Relaxed point defects in BaZn2O3 (Cmc21)

Each is one defect in a periodic cell, named by the atoms that it adds and removes. Nearby atoms may have rearranged, and its site needn't be the most stable one. Unless it was free, the lattice is the bulk crystal's, which may come from another functional.

One interstitial H atom (Ba12HO36Zn24, charge +1), loosely relaxed in r2SCAN:
73
Lattice="10.5619 0 0 0 0 -11.1752 5.281 9.0843 -5.5876" pbc="T T T"
O 13.558 8.387 -16.169
O 7.553 8.381 -16.124
Zn 12.457 7.06 -15.257
Ba 5.267 7.353 -15.304
O 10.578 7.641 -15.345
Zn 8.693 7.072 -15.236
O 7.549 3.701 -13.367
O 12.896 6.673 -13.385
O 3.097 3.725 -13.311
O 8.305 6.773 -13.338
O 10.542 4.449 -12.595
O 5.297 7.584 -12.581
Ba 5.343 4.86 -12.533
Zn 8.658 5.036 -12.466
Zn 12.443 4.979 -12.473
Ba 10.643 7.74 -12.47
Zn 13.934 8.023 -12.459
Zn 7.196 8.104 -12.472
O 8.228 5.412 -10.577
O 12.71 5.364 -10.567
O 13.603 8.369 -10.557
O 7.622 8.481 -10.594
O 3.006 2.342 -10.523
O 7.55 2.372 -10.533
Zn 3.412 4.121 -9.852
O 10.539 1.563 -9.764
O 5.245 4.682 -9.771
Zn 1.859 1.002 -9.698
Zn 8.641 1.008 -9.66
Ba 5.28 1.246 -9.683
Ba 10.467 4.276 -9.735
Zn 8.688 7.122 -9.674
Ba 5.353 7.384 -9.708
O 10.58 7.669 -9.744
Zn 7.134 4.085 -9.646
Zn 12.46 7.081 -9.639
H 2.362 2.845 -8.139
O 2.885 3.62 -7.854
O 8.191 0.643 -7.784
O 2.21 0.816 -7.754
O 12.87 6.651 -7.765
O 8.312 6.755 -7.778
O 7.443 3.742 -7.739
O 10.514 4.373 -7.018
O 5.278 7.476 -6.986
O 5.283 1.364 -6.943
Ba 10.424 1.668 -6.876
Zn 7.145 2.002 -6.856
Ba 5.193 4.802 -6.923
Zn 8.634 5.03 -6.874
Ba 10.572 7.832 -6.899
Zn 13.941 8.024 -6.88
Zn 12.33 5.026 -6.848
Zn 7.177 8.036 -6.845
Zn 3.448 1.738 -6.627
O 7.609 2.342 -4.986
O 12.82 5.328 -4.994
O 8.328 5.369 -4.971
O 3.067 2.354 -4.876
O 10.565 1.535 -4.157
O 5.306 4.648 -4.216
Zn 7.187 4.06 -4.1
Ba 10.537 4.245 -4.116
Zn 1.908 1.048 -4.005
Zn 8.664 0.998 -4.048
Ba 5.369 1.257 -4.027
Zn 3.418 4.094 -4.029
O 8.221 0.65 -2.177
O 2.232 0.693 -2.116
O 5.279 1.413 -1.339
Ba 10.51 1.732 -1.321
Zn 3.398 1.995 -1.256
Zn 7.161 2.007 -1.242

One interstitial H atom (Ba12HO36Zn24, charge -1), relaxed in r2SCAN:
73
Lattice="10.5619 0 0 0 0 -11.1752 5.281 9.0843 -5.5876" pbc="T T T"
O 7.681 8.46 -16.171
O 13.52 8.441 -16.073
O 10.578 7.396 -15.307
Zn 12.522 7.003 -15.215
Zn 8.628 7.079 -15.191
Ba 5.332 7.496 -15.226
O 2.993 3.636 -13.39
O 7.402 3.741 -13.3
O 8.229 6.676 -13.329
O 13.006 6.711 -13.333
O 10.545 4.508 -12.584
Zn 12.489 4.972 -12.466
O 5.335 7.593 -12.499
Ba 5.172 4.913 -12.449
Zn 8.593 4.967 -12.394
Ba 10.588 7.513 -12.43
Zn 7.243 8.095 -12.435
Zn 13.989 8.156 -12.408
O 3.161 2.336 -10.617
O 12.862 5.334 -10.59
O 7.689 8.439 -10.565
O 7.47 2.353 -10.486
O 8.262 5.311 -10.504
O 13.568 8.424 -10.498
O 10.624 1.553 -9.856
O 5.216 4.876 -9.753
Ba 5.331 1.035 -9.688
Zn 1.992 1.109 -9.683
O 10.594 7.443 -9.671
Ba 5.361 7.496 -9.653
Zn 8.699 1.106 -9.627
Zn 3.428 3.993 -9.56
Zn 7.025 4.07 -9.587
Ba 10.62 4.31 -9.647
Zn 8.658 7.027 -9.641
Zn 12.545 7.014 -9.619
H 4.566 2.866 -8.138
O 2.254 3.605 -8.002
O 2.432 0.64 -7.832
O 8.124 6.727 -7.789
O 8.53 0.818 -7.699
O 7.313 3.726 -7.672
O 12.91 6.756 -7.698
Zn 3.652 1.994 -7.06
Ba 10.833 1.904 -6.957
O 10.387 4.676 -6.908
Ba 5.15 4.975 -6.86
Zn 12.361 5.039 -6.856
Ba 10.48 7.635 -6.885
O 5.271 7.658 -6.902
O 5.488 0.927 -6.819
Zn 7.162 1.947 -6.829
Zn 8.474 5.024 -6.84
Zn 7.179 8.12 -6.848
Zn 13.923 8.168 -6.807
O 3.176 2.34 -5.141
O 12.784 5.293 -4.977
O 7.531 2.383 -4.908
O 8.117 5.423 -4.949
Zn 2.006 1.111 -4.151
Ba 5.334 1.086 -4.162
O 10.639 1.615 -4.246
O 5.209 4.785 -4.161
Zn 8.712 1.091 -4.076
Zn 3.403 4.005 -4.096
Ba 10.419 4.381 -4.144
Zn 7.038 4.076 -4.034
O 2.333 0.69 -2.254
O 8.409 0.801 -2.143
O 5.339 1.242 -1.401
Ba 10.691 1.813 -1.356
Zn 3.509 1.945 -1.313
Zn 7.15 2.006 -1.237

One interstitial H atom (Ba12HO36Zn24, atomic moments summing to 0.7 μB), loosely relaxed in r2SCAN:
73
Lattice="10.5619 0 0 0 0 -11.1752 5.281 9.0843 -5.5876" pbc="T T T"
O 7.63 8.423 -16.145
O 13.521 8.44 -16.093
O 10.571 7.443 -15.321
Zn 8.636 7.05 -15.212
Zn 12.502 7.038 -15.201
Ba 5.301 7.445 -15.238
O 3.042 3.681 -13.35
O 7.49 3.717 -13.327
O 8.24 6.694 -13.331
O 12.923 6.739 -13.313
O 10.572 4.533 -12.57
Ba 5.264 4.896 -12.487
O 5.297 7.576 -12.506
Zn 8.634 4.983 -12.414
Zn 12.506 5.003 -12.444
Ba 10.562 7.638 -12.448
Zn 7.204 8.075 -12.432
Zn 13.959 8.133 -12.408
O 3.119 2.314 -10.582
O 7.641 8.429 -10.558
O 7.496 2.349 -10.522
O 8.295 5.326 -10.523
O 12.863 5.326 -10.547
O 13.54 8.428 -10.512
Ba 5.352 1.021 -9.761
O 10.607 1.581 -9.815
O 5.259 4.807 -9.76
Zn 1.958 1.061 -9.665
Ba 10.591 4.32 -9.682
Ba 5.317 7.464 -9.665
O 10.585 7.483 -9.714
Zn 8.691 1.09 -9.635
Zn 3.456 4.007 -9.647
Zn 7.09 4.064 -9.623
Zn 8.65 7.044 -9.642
Zn 12.517 7.032 -9.623
H 4.37 2.871 -8.274
O 2.329 0.667 -7.784
O 2.69 3.661 -7.805
O 8.202 6.731 -7.768
O 8.416 0.777 -7.72
O 7.373 3.743 -7.705
O 12.891 6.746 -7.712
O 10.485 4.573 -6.971
O 5.352 1.168 -6.931
Ba 10.693 1.834 -6.928
Zn 3.525 1.967 -6.937
Ba 5.186 4.958 -6.871
Zn 8.557 5.016 -6.853
O 5.273 7.594 -6.912
Ba 10.504 7.692 -6.899
Zn 7.153 1.991 -6.847
Zn 12.389 5.072 -6.812
Zn 7.177 8.095 -6.844
Zn 13.934 8.135 -6.816
O 3.137 2.333 -5.033
O 8.236 5.365 -4.959
O 7.51 2.35 -4.935
O 12.82 5.325 -4.942
O 10.613 1.598 -4.229
O 5.263 4.749 -4.175
Zn 1.966 1.079 -4.1
Ba 5.324 1.109 -4.14
Zn 8.697 1.08 -4.07
Zn 3.431 4.03 -4.066
Zn 7.102 4.063 -4.053
Ba 10.495 4.342 -4.112
O 2.293 0.695 -2.204
O 8.383 0.755 -2.155
O 5.32 1.297 -1.416
Ba 10.64 1.804 -1.34
Zn 3.472 1.964 -1.299
Zn 7.164 1.995 -1.263
